Relaxed surfaces of Cs2HgSiTe4 (I-42m)

Miller indices refer to the conventional cell with roughly a = 9.0 Å, c = 7.4 Å. A slab's termination, or an adsorbate's site, needn't be the most stable one. Unless it was free, the lattice is the bulk crystal's, which may come from another functional.

A (110) slab (4 Cs, 2 Hg, 2 Si and 8 Te atoms), relaxed in r2SCAN+rVV10:
16
Lattice="7.3759 0 0 -3.6879 6.3774 0 0 0 29.1347" pbc="T T F"
Cs -0.128 3.407 8.457
Te 2.136 6.353 9.393
Te 1.634 1.947 11.346
Te -2.106 4.359 11.396
Hg 0.015 6.319 11.415
Si -3.666 6.359 11.383
Te 2.1 6.354 13.365
Cs 0.017 3.166 14.533
Cs 3.705 3.166 14.601
Te -1.588 6.354 15.77
Te 1.581 4.359 17.739
Hg 3.703 6.319 17.719
Te 5.321 1.947 17.789
Si 0.022 6.359 17.752
Te -1.552 6.353 19.742
Cs 3.56 3.407 20.678

A (100) slab (6 Cs, 3 Hg, 3 Si and 12 Te atoms), relaxed in r2SCAN+rVV10:
24
Lattice="7.3759 0 0 0 9.019 0 0 0 28.2055" pbc="T T F"
Te 2.132 1.377 8.201
Te 5.244 7.642 8.201
Cs 0 4.509 9.435
Hg 0 0 9.468
Si 3.688 0 9.652
Cs 3.688 4.509 9.831
Te 5.322 1.405 11.027
Te 2.053 7.614 11.027
Te 1.584 3.121 12.679
Te 5.792 5.898 12.679
Cs 0 0 14.103
Cs 3.688 0 14.103
Si 0 4.509 14.103
Hg 3.688 4.509 14.103
Te 5.792 3.121 15.526
Te 1.584 5.898 15.526
Te 2.053 1.405 17.179
Te 5.322 7.614 17.179
Cs 3.688 4.509 18.374
Si 3.688 0 18.553
Hg 0 0 18.737
Cs 0 4.509 18.771
Te 5.244 1.377 20.004
Te 2.132 7.642 20.004

A (211) slab (6 Cs, 3 Hg, 3 Si and 12 Te atoms), relaxed in r2SCAN+rVV10 with the first 8 atoms held:
24
Lattice="7.3669 0 0 -1.8283 11.5066 0 0 0 25.2271" pbc="T T F"
Si 0 3.535 11.729
Cs -0.914 9.288 11.729
Te 4.848 3.208 11.946
Te 0.801 5.788 12.613
Te 2.647 9.78 12.848
Te 0.917 1.554 13.047
Hg 5.521 0.877 13.498
Cs 4.607 6.631 13.498
Cs 4.608 3.46 8.086
Te 1.123 8.507 8.332
Te 4.538 11.05 8.743
Si 3.48 8.906 8.819
Te 0.783 3.56 9.292
Te 4.614 6.871 9.543
Hg 1.68 6.238 10.015
Cs 2.898 0.48 10.071
Si 1.782 9.767 15.255
Cs 2.796 3.924 15.433
Te -0.693 9.36 15.425
Te 4.317 0.547 16.09
Te 6.438 4.422 16.175
Hg 0.365 6.727 16.328
Te 2.847 7.951 16.631
Cs 0.489 1.023 17.239

A (101) slab (12 Cs, 6 Hg, 6 Si and 24 Te atoms), relaxed in r2SCAN+rVV10 with the first 24 atoms held:
48
Lattice="9.019 0 0 0 11.651 0 0 0 33.5089" pbc="T T F"
Te 5.913 3.564 13.172
Te 1.403 9.389 13.172
Cs 0 1.156 13.9
Hg 4.509 1.156 13.9
Hg 0 6.982 13.9
Cs 4.509 6.982 13.9
Te 1.403 4.574 14.627
Te 5.913 10.399 14.627
Te 3.106 0.921 16.404
Te 7.616 6.746 16.404
Si 0 4.647 16.754
Cs 4.509 4.647 16.754
Cs 0 10.472 16.754
Si 4.509 10.472 16.754
Te 7.616 2.547 17.105
Te 3.106 8.373 17.105
Te 1.403 4.72 18.882
Te 5.913 10.545 18.882
Hg 0 2.312 19.609
Cs 4.509 2.312 19.609
Cs 0 8.138 19.609
Hg 4.509 8.138 19.609
Te 5.913 5.73 20.337
Te 1.403 11.555 20.337
Cs 2.392 0.702 7.928
Te 1.887 8.652 8.816
Te 4.91 4.059 8.861
Hg 3.333 6.362 9.114
Te 8.313 11.153 10.014
Cs 8.435 3.416 10.375
Si 0.326 9.066 10.895
Cs 4.952 9.702 11.021
Si 4.158 3.551 11.281
Te 7.773 7.114 11.282
Te 3.035 1.298 11.452
Te 2.381 5.281 11.542
Te 6.89 9.838 21.967
Te 7.544 2.17 22.057
Te 3.264 8.005 22.227
Si 8.668 11.568 22.227
Cs 0.443 5.417 22.488
Si 4.836 6.053 22.614
Cs 3.925 0.052 23.134
Te 3.803 3.966 23.495
Hg 7.842 8.757 24.395
Te 0.4 11.06 24.648
Te 6.396 6.468 24.693
Cs 6.901 2.767 25.581
